Relaxed crystal structures

Hg2InNbF6 (P-31m), relaxed in r2SCAN+rVV10:
{"group": "P-31m", "cell": {"a": 5.251, "c": 7.408}, "sites": [["Nb", "1a", 0, 0, 0], ["F", "6k", 0.291, 0, 0.1541], ["In", "1b", 0, 0, 0.5], ["Hg", "2d", "1/3", "2/3", 0.5]]}

Hg2InNbF6 (R-3m), relaxed in r2SCAN+rVV10:
{"group": "R-3m", "cell": {"a": 5.585, "c": 20.656}, "sites": [["Hg", "6c", 0, 0, 0.3039], ["In", "3a", 0, 0, 0], ["Nb", "3b", 0, 0, 0.5], ["F", "18h", 0.16, 0.84, 0.5537]]}

HgIn2NbF6 (P-3), relaxed in r2SCAN+rVV10:
{"group": "P-3", "cell": {"a": 4.952, "c": 8.176}, "sites": [["Nb", "1a", 0, 0, 0], ["F", "6g", 0.3069, -0.0101, 0.1379], ["Hg", "1b", 0, 0, 0.5], ["In", "2d", "1/3", "2/3", 0.3901]]}

Hg2InNbF6 (P3), relaxed in r2SCAN+rVV10:
{"group": "P3", "cell": {"a": 5.115, "c": 7.914}, "sites": [["Nb", "1a", 0, 0, 0], ["F", "3d", 0.2912, -0.0171, 0.1512], ["F", "3d", 0.6969, 0.0041, 0.8686], ["Hg", "1a", 0, 0, 0.5184], ["In", "1b", "1/3", "2/3", 0.3789], ["Hg", "1c", "2/3", "1/3", 0.5372]]}

Hg2InNbF6 (R3), relaxed in r2SCAN+rVV10:
{"group": "R3", "cell": {"a": 5.151, "c": 22.993}, "sites": [["Nb", "3a", 0, 0, 0], ["F", "9b", 0.3093, 0.0223, 0.0514], ["F", "9b", 0.6945, -0.0051, 0.9543], ["In", "3a", 0, 0, 0.7979], ["Hg", "3a", 0, 0, 0.182], ["Hg", "3a", 0, 0, 0.5082]]}

Hg2InNbF6 (R3), relaxed in r2SCAN:
{"group": "R3", "cell": {"a": 5.41, "c": 23.463}, "sites": [["Nb", "3a", 0, 0, 0], ["F", "9b", 0.3046, 0.0453, 0.0507], ["F", "9b", 0.7017, -0.0205, 0.9558], ["In", "3a", 0, 0, 0.792], ["Hg", "3a", 0, 0, 0.1842], ["Hg", "3a", 0, 0, 0.5039]]}

HgIn2NbF6 (R-3), relaxed in r2SCAN+rVV10:
{"group": "R-3", "cell": {"a": 5.2, "c": 22.602}, "sites": [["Nb", "3a", 0, 0, 0], ["Hg", "3b", 0, 0, 0.5], ["In", "6c", 0, 0, 0.1929], ["F", "18f", 0.3142, 0.0343, 0.0496]]}

Hg2InNbS2 (P-6m2), relaxed in r2SCAN+rVV10:
{"group": "P-6m2", "cell": {"a": 3.316, "c": 13.96}, "sites": [["Nb", "1a", 0, 0, 0], ["S", "2h", "1/3", "2/3", 0.1112], ["Hg", "2h", "1/3", "2/3", 0.3085], ["In", "1f", "2/3", "1/3", 0.5]]}
